Relaxed structures: amorphous SiO2/HfO2 with an oxide layer of 75% Rb and 25% Ba

Each slab has the added oxide between SiO2 below and HfO2 above. Learned potentials melted, quenched and relaxed it. DFT then relaxed only its middle, for up to 12 steps.

A slab (Ba2Hf24O101Rb6Si24), relaxed in r2SCAN:
157
Lattice="10.5 0 0 0 10.5 0 0 0 30" pbc="T T F"
O 3.696 0.195 5.491
O 1.957 2.213 5.529
O 0.95 10.071 5.578
O 6.264 9.827 5.692
O 7.103 7.134 5.865
O 8.821 9.131 5.874
Si 2.177 0.62 5.951
O 6.562 4.452 5.959
O 1.336 4.87 6.045
O 9.173 5.46 5.955
O 0.394 7.495 6.206
Si 5.102 0.3 6.348
O 3.919 3.954 6.304
Si 7.304 8.705 6.319
Si 2.313 3.588 6.395
Si 7.601 5.665 6.402
Si 10.387 9.056 6.362
O 5.554 1.892 6.468
Si 0.138 5.901 6.556
Si 5.445 3.518 6.762
O 2.238 0.575 7.56
O 4.855 10.169 7.832
O 2.057 3.175 7.943
O 6.982 8.707 7.933
O 10.259 9.547 7.905
O 7.612 5.646 8.024
O 0.058 5.784 8.17
O 5.776 3.847 8.352
Si 1.889 1.726 8.627
O 4.657 7.613 8.737
Si 5.565 8.991 8.698
O 0.335 1.472 9.024
O 1.974 7.379 9.014
Si 6.919 4.729 9.156
Si 10.296 10.442 9.233
Si 0.92 6.216 9.477
Si 3.37 7.767 9.75
O 2.867 1.508 9.884
O 7.972 3.734 9.881
O 8.857 0.167 9.989
O 1.791 5.075 10.235
O 3.343 9.347 10.207
O 6.059 9.361 10.181
O 6.173 5.612 10.299
O 0.684 9.608 10.312
O 10.342 6.801 10.555
Si 3.288 0.326 10.897
O 3.584 6.8 11.008
O 4.743 0.66 11.52
Si 8.329 3.624 11.46
Si 2.848 5.406 11.5
Si 8.676 0.541 11.556
O 7.998 6.677 11.742
Si 5.829 9.944 11.661
O 9.619 4.556 11.771
Si 6.632 5.789 11.847
Si 9.542 6.195 11.819
O 8.703 2.126 11.85
Si 0.871 9.773 11.915
O 3.719 4.216 12.006
O 2.135 0.305 12.069
O 7.293 10.469 12.163
O 7.093 4.262 12.324
O 9.961 10.46 12.399
O 1.864 5.879 12.723
O 5.206 8.917 12.692
O 1.245 8.515 12.817
O 5.702 6.398 12.983
Rb 1.272 2.937 13.139
O 10.052 6.694 13.25
Si 1.151 7.034 13.593
Si 5.149 7.736 13.856
O 3.661 7.46 14.345
Rb 8.74 8.852 14.38
Ba 4.812 4.109 14.46
O 6.192 8.196 14.976
Rb 2.661 10.076 15.03
O 1.253 6.989 15.155
O 3.898 2.133 15.528
O 1.063 1.736 15.57
Rb 6.133 0.55 16.132
O 2.57 4.632 16.052
O 8.35 2.301 16.159
O 4.943 6.125 16.228
Rb 9.873 5.08 16.264
Hf 3.013 6.607 16.37
O 8.444 7.24 16.532
Hf 2.427 2.734 16.712
O 9.625 9.988 16.68
Hf 9.951 1.511 16.773
Hf 6.526 7.22 16.905
O 2.55 8.445 17.095
O 0.563 3.177 17.715
O 6.887 8.906 17.848
Hf 9.017 8.633 17.93
O 3.071 1.885 18.395
O 6.772 5.999 18.44
O 3.05 6.388 18.537
O 0.028 7.437 18.675
O 9.907 1.298 18.753
Rb 6.784 2.761 19.039
Hf 2.224 8.359 19.036
O 3.752 9.569 19.49
O 9.257 4.624 19.574
Hf 0.031 3.098 19.676
O 8.75 9.461 19.766
O 1.247 9.939 19.812
Hf 3.099 0.883 20.109
O 1.372 4.614 20.187
O 4.943 4.586 20.241
Hf 3.178 5.512 20.343
Hf 10.236 6.194 20.27
Ba 6.188 9.672 20.315
Hf 10.031 0.247 20.438
Hf 6.46 5.888 20.353
O 4.836 1.536 20.755
O 1.33 1.864 20.804
O 8.902 1.988 20.84
O 8.399 6.9 20.814
O 1.682 7.13 20.776
O 5.034 7.159 20.779
O 3.235 0.571 22.458
O 6.74 0.572 22.458
O 10.238 0.571 22.459
O 3.243 5.822 22.458
O 6.744 5.821 22.455
O 10.24 5.821 22.457
O 6.741 8.349 22.65
O 3.244 3.099 22.658
O 6.745 3.1 22.655
O 10.243 3.099 22.656
O 10.243 8.349 22.653
O 3.243 8.35 22.652
Hf 1.492 1.987 22.944
Hf 4.995 1.989 22.943
Hf 8.493 1.987 22.944
Hf 1.493 7.238 22.94
Hf 4.992 7.238 22.938
Hf 8.492 7.237 22.937
Hf 3.244 4.573 24.045
Hf 6.745 4.576 24.043
Hf 10.243 4.573 24.044
Hf 3.241 9.825 24.043
Hf 6.741 9.822 24.042
Hf 10.241 9.824 24.043
O 1.49 0.619 24.417
O 4.989 0.62 24.415
O 8.491 0.62 24.419
O 1.494 5.869 24.413
O 4.995 5.87 24.412
O 8.492 5.872 24.416
O 1.492 3.427 24.472
O 4.996 3.429 24.469
O 8.494 3.43 24.469
O 1.491 8.678 24.465
O 4.992 8.678 24.466
O 8.49 8.679 24.462

A slab (Ba2Hf24O101Rb6Si24), relaxed in r2SCAN:
157
Lattice="10.5 0 0 0 10.5 0 0 0 30" pbc="T T F"
O 8.274 3.358 5.413
O 6.327 1.685 5.494
O 5.627 4.313 5.728
O 10.084 5.055 5.822
O 4.597 10.316 5.854
O 1.891 0.118 5.953
Si 6.782 3.162 5.985
O 0.167 2.249 6.127
Si 9.652 3.538 6.269
O 1.067 7.062 6.275
O 9.02 7.674 6.294
O 9.786 10.264 6.254
Si 5.993 0.391 6.422
O 7.184 9.766 6.356
O 3.271 8.268 6.494
O 3.303 5.57 6.569
Si 10.114 6.482 6.632
Si 3.222 9.884 6.574
Si 0.534 0.724 6.657
Si 8.67 9.215 6.785
Si 4.653 4.762 6.994
Si 2.508 6.942 6.986
O 6.888 3.154 7.613
O 4.352 3.371 7.831
O 5.704 0.952 7.946
O 9.363 3.619 7.852
O 5.41 5.811 7.96
O 3.261 10.345 8.127
O 9.987 6.098 8.224
O 0.81 0.624 8.286
Si 5.638 2.513 8.419
O 8.748 9.251 8.406
O 2.224 7.022 8.579
Si 9.175 4.836 8.891
O 6.569 7.898 8.904
Si 2.168 0.381 9.176
O 7.698 5.417 9.155
Si 6.348 6.304 9.16
Si 7.694 8.817 9.623
O 6.229 2.651 9.905
Si 1.928 7.818 9.986
O 2.048 9.442 9.971
O 2.273 1.621 10.139
Ba 9.2 1.369 10.178
O 9.762 4.253 10.245
O 7.116 10.138 10.392
O 0.449 7.427 10.488
O 5.629 6.019 10.57
O 8.425 7.886 10.715
O 4.074 3.159 11.002
O 2.906 7.317 11.179
O 10.147 9.88 11.171
Si 9.878 8.349 11.318
Si 5.566 2.756 11.393
O 1.582 3.89 11.363
Si 2.611 2.611 11.462
Si 10.484 3.935 11.69
Si 6.667 10.358 12.034
O 5.902 1.345 12.075
Si 5.559 5.539 12.116
O 9.926 2.564 12.219
O 6.206 4.024 12.228
O 5.584 9.168 12.26
O 3.995 5.404 12.578
O 10.068 5.148 12.678
Si 3.066 6.724 12.673
O 2.675 1.872 12.818
O 9.967 7.819 12.879
Rb 1.915 9.93 13.016
O 7.884 10.412 13.015
O 6.208 6.681 13.062
Si 0.025 6.428 13.527
O 1.669 6.464 13.454
Si 5.501 8.13 13.543
O 3.872 7.78 13.61
Rb 8.134 2.423 14.3
O 6.075 8.745 14.856
Rb 1.629 2.792 15.042
O 9.97 6.394 15.021
Ba 8.622 8.933 15.279
O 1.921 10.041 15.666
Rb 2.098 7.152 16.258
O 7.629 4.038 16.578
Rb 4.616 10.399 16.63
Hf 9.02 5.436 16.675
O 7.737 7.055 16.71
O 10.222 1.45 16.885
O 0.123 4.312 16.893
Hf 1.097 0.005 17.299
O 0.003 8.787 17.532
O 2.319 1.846 17.66
O 5.406 2.315 18.297
Hf 0.309 2.799 18.297
Hf 6.904 3.558 18.381
O 5.212 8.075 18.466
O 5.877 5.216 18.583
Hf 7.045 7.255 18.6
O 8.964 5.987 18.655
O 2.416 9.613 18.677
O 8.883 3.311 18.978
O 1.942 4.011 18.989
O 1.722 6.932 19.031
Hf 3.536 2.621 19.12
O 8.297 8.616 19.222
Hf 10.2 7.888 19.34
Hf 3.46 8.005 19.393
O 0.536 1.078 19.481
Rb 8.286 0.714 20.212
O 3.35 1.252 20.389
Hf 8.971 4.883 20.485
Hf 1.784 5.346 20.46
Hf 1.868 10.476 20.512
Hf 5.428 5.318 20.621
O 3.695 6.359 20.556
O 7.086 6.478 20.557
O 7.021 3.826 20.692
O 10.445 6.305 20.701
O 3.841 3.856 20.8
O 0.297 9.05 20.825
O 0.141 3.815 20.92
O 3.429 9.036 20.998
O 1.88 4.947 22.591
O 5.381 4.951 22.592
O 8.873 4.952 22.593
O 1.88 10.196 22.586
O 5.381 10.2 22.588
O 8.871 10.2 22.587
O 1.883 2.421 22.782
O 5.385 2.423 22.787
O 8.883 2.424 22.785
O 1.882 7.67 22.784
O 5.383 7.672 22.788
O 8.881 7.673 22.785
Hf 0.133 3.536 23.073
Hf 3.633 3.536 23.073
Hf 7.133 3.541 23.076
Hf 0.133 8.784 23.069
Hf 3.634 8.785 23.07
Hf 7.132 8.79 23.073
Hf 1.883 0.949 24.169
Hf 5.384 0.95 24.173
Hf 8.882 0.951 24.172
Hf 1.883 6.199 24.174
Hf 5.384 6.2 24.177
Hf 8.881 6.201 24.177
O 0.131 4.905 24.544
O 3.633 4.905 24.547
O 0.13 10.155 24.539
O 3.632 10.154 24.542
O 7.131 10.156 24.549
O 0.134 2.096 24.598
O 3.632 2.095 24.599
O 7.134 2.098 24.6
O 7.13 4.907 24.555
O 0.133 7.347 24.599
O 3.632 7.347 24.601
O 7.134 7.349 24.602

A slab (Ba2Hf24O101Rb6Si24), relaxed in r2SCAN:
157
Lattice="10.5 0 0 0 10.5 0 0 0 30" pbc="T T F"
O 10.432 10.447 5.24
O 2.629 0.649 5.341
O 0.204 5.222 5.338
O 7.85 9.579 5.363
O 0.784 2.546 5.518
O 2.8 4.302 5.458
O 8.093 5.905 5.529
O 5.471 4.987 5.57
O 6.049 7.687 5.722
O 9.876 7.841 5.691
O 5.212 10.276 5.737
Si 1.084 0.961 5.822
Si 1.238 4.073 5.919
Si 9.383 9.387 5.933
Si 6.55 6.152 6.036
Si 9.622 6.257 6.038
O 4.524 2.376 6.053
Si 6.425 9.243 6.121
Si 4.026 0.804 6.209
Si 4.257 4.004 6.153
O 1.032 0.646 7.409
O 1.184 4.244 7.531
O 9.28 9.691 7.538
O 6.723 6.075 7.63
O 3.598 0.367 7.743
O 4.113 4.438 7.71
O 9.85 6.064 7.657
O 6.734 9.429 7.723
Si 2.177 0.593 8.531
Si 8.024 10.09 8.487
O 7.815 1.216 8.577
Si 0.467 5.274 8.551
O 5.628 2.714 8.857
O 1.471 6.56 9.025
Si 6.233 6.452 9.118
O 5.103 7.63 9.113
Si 4.633 3.973 9.169
O 1.864 9.532 9.151
O 2.15 1.71 9.611
Si 6.976 2.155 9.608
O 10.316 4.561 9.823
O 5.488 5.172 9.811
Si 1.662 8.028 9.805
O 8.53 9.627 9.927
O 7.857 3.463 10.066
O 7.473 6.846 10.079
O 3.473 3.678 10.318
Si 4.62 8.31 10.517
O 4.759 9.92 10.489
O 9.907 2.085 10.639
Si 9.347 3.613 10.707
O 3.031 7.889 10.747
O 0.252 8.095 10.656
O 6.545 1.33 10.931
Si 2.839 2.291 10.941
Si 9.541 9.112 11.074
Si 5.311 0.48 11.634
O 4.056 1.572 11.66
Si 7.248 7.23 11.688
O 5.66 7.783 11.657
O 10.421 10.319 11.766
Si 0.076 1.422 11.944
O 1.62 2.053 12.024
O 8.471 8.359 12.03
O 9.471 4.08 12.249
Rb 5.709 4.12 12.664
O 7.398 6.144 12.776
O 5.527 10.441 13.073
O 9.898 1.795 13.348
Rb 10.332 6.594 13.62
Si 9.454 3.335 13.768
Ba 2.47 10.022 13.943
O 7.922 3.32 14.264
O 10.471 3.968 14.811
Rb 7.578 8.332 14.866
O 0.353 9.002 14.991
O 5.806 4.421 15.346
Si 7.374 4.331 15.542
Rb 6.144 1.288 15.581
O 8.359 5.618 15.582
O 3.791 10.31 15.771
Rb 4.893 6.774 16.435
Rb 2.711 3.397 16.614
Hf 10.057 4.916 16.766
O 1.174 6.025 16.764
Hf 10.461 9.499 16.81
O 7.84 3.461 16.871
O 8.676 10.343 17.104
O 1.314 0.323 17.274
O 7.15 8.019 17.57
Hf 3.29 10.348 17.651
O 3.038 8.329 18.096
O 3.991 1.638 18.183
O 0.195 3.751 18.156
O 0.259 8.162 18.238
O 5.214 9.582 18.238
O 9.06 5.7 18.328
O 3.406 5.205 18.433
Hf 7.194 9.881 18.447
Hf 2.051 6.691 18.541
O 6.262 5.279 18.608
O 6.702 1.425 18.692
Hf 7.079 3.4 18.759
Hf 7.562 6.819 19.098
Ba 10.431 1.456 19.462
O 8.333 8.906 19.715
Hf 4.922 1.325 19.932
O 5.357 3.319 20.027
O 8.522 3.413 20.008
Hf 4.689 5.324 20.009
Hf 4.409 8.658 20.043
O 3.434 10.383 20.017
Hf 10.03 4.761 20.089
O 0.867 6.488 20.24
O 3.418 6.938 20.221
Hf 10.129 8.22 20.192
O 6.01 6.962 20.471
O 6.107 10.184 20.51
O 0.939 3.376 20.606
O 0.637 9.842 20.618
O 8.813 6.535 20.664
O 4.786 8.568 22.041
O 4.851 5.178 22.099
O 10.203 4.939 22.193
O 10.192 1.322 22.274
O 4.984 1.439 22.34
O 2.25 4.943 22.342
O 10.192 8.241 22.279
O 2.172 8.405 22.283
O 2.19 1.287 22.428
Hf 1.35 3.15 22.57
O 7.445 4.643 22.632
Hf 1.143 6.605 22.588
Hf 6.176 10.1 22.576
Hf 1.061 10.101 22.653
Hf 6.386 6.47 22.759
O 7.421 8.495 22.803
O 7.495 1.011 23.228
Hf 6.297 2.948 23.718
Hf 3.66 8.378 23.697
Hf 9.024 4.829 23.816
Hf 3.712 1.191 23.95
Hf 9.257 1.491 23.949
Hf 3.779 5.079 23.851
Hf 9.082 8.17 23.854
O 2.936 3.155 24.02
O 0.02 3.154 24.096
O 5.008 6.907 24.133
O 4.955 9.914 24.146
O 10.329 6.581 24.158
O 2.516 6.695 24.187
O 7.889 6.521 24.277
O 2.405 10.038 24.259
O 9.928 10.066 24.302
O 5.468 4.434 24.637
O 8.107 3.101 24.658
O 5.237 1.882 24.958

A slab (Ba2Hf24O101Rb6Si24), relaxed in r2SCAN:
157
Lattice="10.5 0 0 0 10.5 0 0 0 30" pbc="T T F"
O 8.019 7.15 5.459
O 6.321 9.27 5.564
O 5.318 6.712 5.71
O 8.17 0.663 5.914
O 4.869 4.063 5.851
Si 6.573 7.713 6.037
O 5.598 1.404 6.086
O 0.346 6.641 6.106
O 3.066 2.214 6.264
Si 6.651 0.181 6.351
O 2.818 5.676 6.357
O 0.367 1.914 6.502
Si 4.449 5.534 6.451
Si 9.285 6.987 6.497
Si 4.62 2.615 6.584
O 8.524 3.012 6.683
Si 9.27 1.555 6.779
O 1.88 10.378 6.829
Si 1.857 1.486 7.061
Si 1.638 6.504 7.108
O 9.398 8.479 7.15
O 8.886 5.684 7.38
O 2.342 7.92 7.428
O 6.735 7.722 7.656
Si 8.494 4.187 7.796
O 6.513 10.289 7.949
O 4.791 5.529 8.046
O 9.37 0.597 8.102
Si 1.972 9.331 8.062
O 4.869 2.918 8.185
Si 9.541 9.507 8.406
O 7.057 4.287 8.496
O 2.27 1.735 8.649
O 1.124 5.967 8.574
O 9.59 3.572 8.824
Si 5.484 4.293 8.841
Si 6.81 8.898 8.766
O 0.569 9.319 8.899
O 3.149 9.835 9.054
O 8.333 9.074 9.405
Si 2.825 0.746 9.781
O 5.779 8.617 9.937
Si 1.226 6.056 10.176
Si 9.739 3.97 10.386
O 4.135 1.321 10.485
O 5.38 4.283 10.475
O 10.3 5.469 10.615
O 2.363 5.082 10.838
O 1.472 7.531 10.796
O 1.722 0.481 10.938
O 0.206 2.888 11.13
O 8.344 4.008 11.185
Si 5.446 8.602 11.549
O 3.812 8.377 11.655
Si 4.686 0.994 11.974
O 5.628 10.208 11.973
Si 5.467 3.916 12.072
Si 2.357 7.919 12.117
Rb 8.289 0.535 12.226
O 5.524 2.306 12.352
O 6.305 7.652 12.408
Si 1.897 0.304 12.53
Si 2.592 5.006 12.455
Si 0.356 2.857 12.759
Si 8.361 4.439 12.794
O 4.088 4.477 12.756
O 1.67 9.216 12.896
O 3.399 0.759 12.964
O 6.72 4.37 13.009
O 2.389 6.538 13.02
O 1.521 3.958 13.144
O 0.823 1.339 13.205
O 9.371 3.142 13.369
O 8.995 5.693 13.444
Ba 7.828 7.774 14.521
O 7.611 10.391 14.636
Rb 4.914 3.567 16.039
Rb 1.438 10.101 16.136
Rb 5.025 9.809 16.205
Rb 8.264 3.818 16.272
Rb 1.239 3.867 16.309
Hf 8.395 0.219 16.386
O 9.331 8.978 16.386
O 6.443 7.12 16.494
O 9.887 1.519 16.672
O 2.934 1.962 16.831
O 6.824 1.531 16.952
Ba 9.951 7.133 18.091
O 7.893 5.391 18.386
Hf 6.359 6.77 18.373
O 1.819 8.408 18.391
O 4.633 5.601 18.534
O 1.658 5.688 18.503
O 8.354 0.19 18.568
O 4.968 2.915 18.583
O 4.775 0.407 18.659
O 1.373 0.528 18.686
Hf 10.075 1.541 18.749
Hf 3.177 1.726 18.719
O 4.838 8.188 18.802
O 0.65 3.169 18.872
Hf 6.576 1.668 18.959
O 8.45 2.769 19.056
Hf 3.122 7.031 19.1
O 7.539 8.102 19.316
O 2.985 3.228 20.125
Hf 4.791 4.276 20.139
Hf 1.354 4.532 20.107
Hf 1.383 9.548 20.104
Hf 8.086 4.455 20.157
O 10.162 8.509 20.162
Hf 8.446 9.538 20.233
Hf 4.671 9.64 20.215
O 6.481 3.125 20.497
O 6.542 0.188 20.584
O 3.092 0.42 20.613
O 10.035 0.557 20.614
O 9.972 5.313 20.559
O 6.442 5.695 20.604
O 3.027 8.38 20.627
O 3.078 5.709 20.691
O 1.281 4.487 22.304
O 4.776 4.489 22.307
O 8.286 4.491 22.306
O 1.276 9.738 22.299
O 4.786 9.739 22.3
O 8.28 9.741 22.299
O 1.285 1.766 22.487
O 4.779 1.767 22.492
O 8.282 1.766 22.492
O 1.282 7.013 22.497
O 4.781 7.015 22.494
O 8.279 7.015 22.495
Hf 3.031 0.649 22.778
Hf 6.53 0.65 22.78
Hf 10.033 0.647 22.779
Hf 3.031 5.896 22.789
Hf 6.53 5.899 22.786
Hf 10.03 5.896 22.789
Hf 1.283 3.231 23.885
Hf 4.78 3.232 23.887
Hf 8.284 3.232 23.886
Hf 1.281 8.482 23.884
Hf 4.782 8.483 23.883
Hf 8.281 8.486 23.884
O 3.028 9.773 24.246
O 3.031 2.079 24.312
O 6.53 2.085 24.308
O 10.034 2.082 24.306
O 3.026 4.522 24.263
O 6.531 4.525 24.257
O 10.035 4.525 24.263
O 3.033 7.333 24.315
O 6.529 7.336 24.312
O 10.029 7.335 24.312
O 6.533 9.778 24.255
O 10.03 9.776 24.254

A slab (Ba2Hf24O101Rb6Si24), relaxed in r2SCAN:
157
Lattice="10.5 0 0 0 10.5 0 0 0 30" pbc="T T F"
O 5.676 0.878 5.364
O 5.989 3.707 5.496
O 4.788 8.552 5.58
O 7.83 5.786 5.771
O 5.156 6.067 6.126
Si 5.959 2.256 6.246
O -0.001 6.681 6.219
Si 5.198 10.013 6.183
Si 6.423 5.077 6.272
O 2.629 6.923 6.258
Si 4.192 7.309 6.486
O 2.158 2.069 6.64
O 1.403 4.589 6.635
Si 8.938 6.659 6.626
O 8.448 8.192 6.619
O 8.978 0.225 6.854
O 7.445 2.252 6.869
O 3.774 10.405 6.852
Si 1.363 6.176 6.959
O 10.113 2.678 7.162
O 6.44 9.789 7.204
O 4.737 2.256 7.346
Si 1.163 3.161 7.322
Si 3.377 1.341 7.436
Si 8.029 9.513 7.412
Si 8.837 1.728 7.467
O 6.666 4.734 7.866
O 8.926 6.031 8.137
O 4.245 7.67 8.083
O 1.363 6.406 8.586
O 6.693 7.176 8.707
Si 7.486 5.762 8.82
O 2.813 1.052 8.933
O 1.645 3.34 8.878
O 8.263 9.516 9.022
O 8.643 1.626 9.074
Si 5.213 7.354 9.324
Rb 1.039 9.434 9.624
Si 2.22 2.23 9.95
Si 8.234 0.345 10.015
O 4.853 5.942 10.032
Si 1.038 5.971 10.146
O 10.451 4.782 10.165
O 7.762 5.04 10.227
O 4.969 8.579 10.31
O 6.784 0.418 10.702
O 0.956 1.745 10.803
O 3.445 2.62 10.901
O 2.415 5.55 10.904
Si 9.106 4.58 11.043
O 0.339 7.159 11.022
O 9.387 0.391 11.144
O 9.068 3.028 11.441
Si 3.956 5.744 11.376
Si 4.149 8.738 11.732
Si 10.097 1.768 11.771
O 2.695 9.31 11.764
Si 6.227 0.422 12.243
O 4.535 4.488 12.225
O 9.131 5.612 12.291
O 4.173 7.118 12.254
O 5.567 1.912 12.431
Si 4.175 2.845 12.372
O 8.896 8.312 12.394
Si 9.974 7.056 12.472
O 5.168 9.729 12.536
O 7.502 0.058 13.203
O 10.44 1.732 13.285
Rb 6.625 5.899 13.598
O 3.321 2.589 13.655
Si 8.428 9.255 13.672
O 0.245 6.954 13.819
Ba 1.953 0.359 13.968
O 9.635 9.691 14.641
Rb 2.719 6.743 14.687
O 7.571 8.278 14.653
O 5.114 10.016 15.602
Rb 7.499 1.596 15.741
O 5.193 6.79 15.666
Rb 10.063 5.028 15.874
O 2.602 9.18 15.896
Hf 6.116 8.348 16.182
Rb 4.057 3.745 16.447
Hf 9.167 8.732 16.465
O 2.452 1.229 16.753
O 0.662 7.588 16.917
O 7.724 9.791 16.943
O 7.882 7.063 16.992
Si 1.476 8.985 16.997
O 0.271 10.127 17.065
Hf 4.055 10.476 17.148
O 5.295 1.478 17.682
O 9.607 2.783 17.654
Hf 0.796 1.58 17.871
O 5.249 8.901 18.024
O 1.661 3.495 18.134
O 2.354 9.162 18.386
O 9.292 8.393 18.724
O 5.859 3.828 18.785
Hf 7.973 6.854 18.947
O 9.102 5.275 19.21
Ba 1.118 6.657 19.384
O 9.824 1.069 19.501
O 6.038 6.66 19.513
O 1.969 1.301 19.558
Hf 5.784 1.817 19.557
Hf 9.201 3.226 19.577
O 3.276 5.183 19.651
O 7.064 0.172 19.823
O 4.388 0.244 19.859
Hf 2.312 3.363 19.946
Hf 5.668 9.051 19.962
Hf 5.171 4.971 20.124
Hf 9.066 9.854 20.101
Hf 2.462 9.95 20.237
O 7.484 2.84 20.53
O 4.227 2.93 20.619
O 0.424 3.391 20.619
O 7.574 8.304 20.603
O 0.572 8.928 20.608
O 3.84 8.399 20.659
O 2.229 4.443 22.256
O 5.727 4.446 22.256
O 9.22 4.447 22.257
O 2.228 9.693 22.257
O 5.728 9.697 22.258
O 9.221 9.698 22.258
O 2.233 1.917 22.448
O 2.234 7.168 22.45
O 5.733 1.92 22.454
O 9.232 1.921 22.454
O 5.734 7.17 22.454
O 9.232 7.172 22.454
Hf 0.483 3.034 22.741
Hf 3.983 3.035 22.741
Hf 7.481 3.037 22.744
Hf 0.483 8.284 22.741
Hf 3.984 8.284 22.742
Hf 7.482 8.287 22.745
Hf 2.233 0.448 23.841
Hf 5.733 0.449 23.844
Hf 9.232 0.451 23.843
Hf 2.233 5.697 23.839
Hf 5.733 5.697 23.843
Hf 9.232 5.7 23.842
O 0.479 4.404 24.209
O 3.982 4.403 24.212
O 7.478 4.407 24.216
O 0.479 9.655 24.211
O 3.983 9.654 24.213
O 7.478 9.658 24.218
O 0.485 1.596 24.267
O 3.981 1.596 24.268
O 7.484 1.599 24.269
O 0.485 6.845 24.267
O 3.982 6.845 24.268
O 7.484 6.848 24.27

A slab (Ba2Hf24O101Rb6Si24), relaxed in r2SCAN:
157
Lattice="10.5 0 0 0 10.5 0 0 0 29" pbc="T T F"
O 1.223 1.496 5.05
O 0.797 4.043 5.042
O 8.543 4.627 5.018
O 10.306 6.548 5.04
O 3.434 2.932 5.334
O 5.775 4.204 5.279
O 0.224 9.252 5.378
Si 10.056 5 5.523
Si 1.808 2.898 5.658
Si 1.114 0.074 5.831
Si 7.151 4.893 5.842
O 6.842 6.506 5.875
O 2.092 7.518 5.871
Si 0.482 7.724 5.923
O 2.669 10.062 5.884
Si 4.738 3.371 6.237
O 4.549 8.046 6.18
Si 3.081 8.616 6.518
Si 5.918 7.465 6.811
O 5.706 2.26 7.007
O 0.391 0.531 7.199
O 10.038 4.964 7.154
O 1.788 3.089 7.296
O 7.397 4.171 7.289
O 6.677 8.809 7.293
O 8.363 1.619 7.384
O 4.088 4.281 7.433
O 0.072 7.45 7.498
Si 7.131 2.637 7.774
Si 9.507 0.617 8.006
O 5.611 6.534 8.104
O 2.691 8.867 8.084
O 8.942 9.605 8.111
Si 2.647 4.184 8.168
O 1.87 5.605 8.158
Si 0.286 5.98 8.179
Si 7.537 9.067 8.639
O 2.281 0.949 9.249
O 7.646 7.607 9.342
Si 2.955 9.934 9.322
O 9.941 1.064 9.436
O 6.998 2.557 9.374
Si 6.328 6.645 9.548
O 4.538 10.049 9.551
O 2.803 3.815 9.711
O 10.257 5.81 9.707
O 7.007 10.063 9.787
O 6.789 5.336 10.333
O 5.182 7.373 10.447
O 9.797 3.324 10.519
Si 5.672 10.295 10.678
Si 9.726 1.756 10.84
Si 1.937 0.991 10.881
O 2.37 9.852 10.93
Si 7.016 2.267 10.973
Si 10.156 4.818 11.008
O 5.721 1.305 11.254
Si 2.613 3.86 11.312
O 8.307 1.329 11.437
O 0.485 1.1 11.613
O 2.685 2.229 11.638
O 1.159 4.594 11.679
O 7.212 3.53 11.877
O 3.799 4.647 12.022
Si 7.245 5.23 11.95
O 8.985 5.341 12.017
Si 5.62 7.677 11.988
O 5.581 9.328 12.002
O 7.101 7.059 12.204
Rb 9.405 8.929 12.297
O 4.511 7.053 12.999
O 6.137 5.096 13.226
Si 4.523 5.366 13.343
Rb 2.817 9.198 13.63
O 0.418 7.91 14.394
O 10.028 0.288 14.523
O 3.793 5.022 14.669
Rb 0.164 5.208 14.689
Hf 0.137 9.364 15.619
Rb 4.121 1.213 15.993
Ba 8.378 1.439 16.201
Rb 3.221 7.173 16.243
Ba 7.105 7.387 16.188
O 1.953 9.741 16.402
O 9.385 3.63 16.597
O 5.36 9.037 16.664
O 8.998 9.113 16.696
Rb 1.955 4.122 17.456
O 4.162 2.85 18.132
O 7.105 2.964 18.206
O 4.192 5.638 18.212
O 7.175 5.571 18.219
O 10.319 5.683 18.17
O 0.103 0.432 18.26
Hf 8.831 4.303 18.34
O 3.78 0.274 18.404
O 7.265 0.259 18.363
O 7.281 8.259 18.459
Hf 1.971 9.728 18.453
Hf 5.468 9.428 18.627
Hf 5.518 4.156 18.742
O 3.279 8.252 18.767
O 0.462 8.37 18.762
Hf 9.014 9.397 18.785
O 9.187 2.741 19.625
O 1.923 2.643 19.725
Hf 3.771 1.724 19.823
Hf 7.228 1.615 19.864
Hf 0.093 6.669 19.855
Hf 3.824 6.679 19.86
Hf 7.228 6.84 19.932
Hf 0.297 1.57 19.955
O 5.463 7.956 20.062
O 8.963 7.955 20.214
O 1.912 0.127 20.337
O 5.537 0.277 20.312
O 5.523 2.804 20.275
O 8.899 5.423 20.343
O 1.958 5.891 20.289
O 8.955 0.252 20.377
O 5.546 5.443 20.396
O 0.217 1.4 22.021
O 3.724 1.397 22.015
O 7.229 1.397 22.016
O 7.228 6.65 22.024
O 0.227 6.652 22.029
O 3.733 6.651 22.021
O 0.224 4.126 22.219
O 3.728 4.123 22.206
O 7.227 4.122 22.215
O 0.222 9.372 22.221
O 3.723 9.371 22.215
O 7.227 9.369 22.217
Hf 1.978 5.242 22.505
Hf 5.477 5.24 22.503
Hf 8.975 5.242 22.511
Hf 1.973 10.489 22.504
Hf 5.476 10.485 22.498
Hf 8.973 10.489 22.505
Hf 7.224 2.649 23.602
Hf 0.223 2.654 23.605
Hf 3.725 2.654 23.597
Hf 0.224 7.905 23.615
Hf 3.726 7.902 23.608
Hf 7.225 7.902 23.611
O 1.973 1.361 23.972
O 5.476 1.357 23.967
O 8.971 1.358 23.978
O 1.978 3.802 24.027
O 5.472 3.799 24.028
O 8.973 3.801 24.035
O 1.984 6.61 23.98
O 5.476 6.607 23.981
O 8.974 6.609 23.987
O 1.974 9.053 24.035
O 5.475 9.051 24.031
O 8.973 9.053 24.039
